Relaxed crystal structures

Rb4RuO5 (C2), relaxed in HSE06:
{"group": "C2", "cell": {"a": 11.449, "b": 6.018, "c": 7.792, "beta": 129.04}, "sites": [["Rb", "4c", 0.1228, 0, 0.8395], ["Rb", "4c", 0.1941, 0.5342, 0.5962], ["Ru", "2a", 0, 0.4962, 0], ["O", "2a", 0, 0.2008, 0], ["O", "4c", 0.0701, 0.4999, 0.8287], ["O", "4c", 0.1694, 0.6346, 0.2228]]}
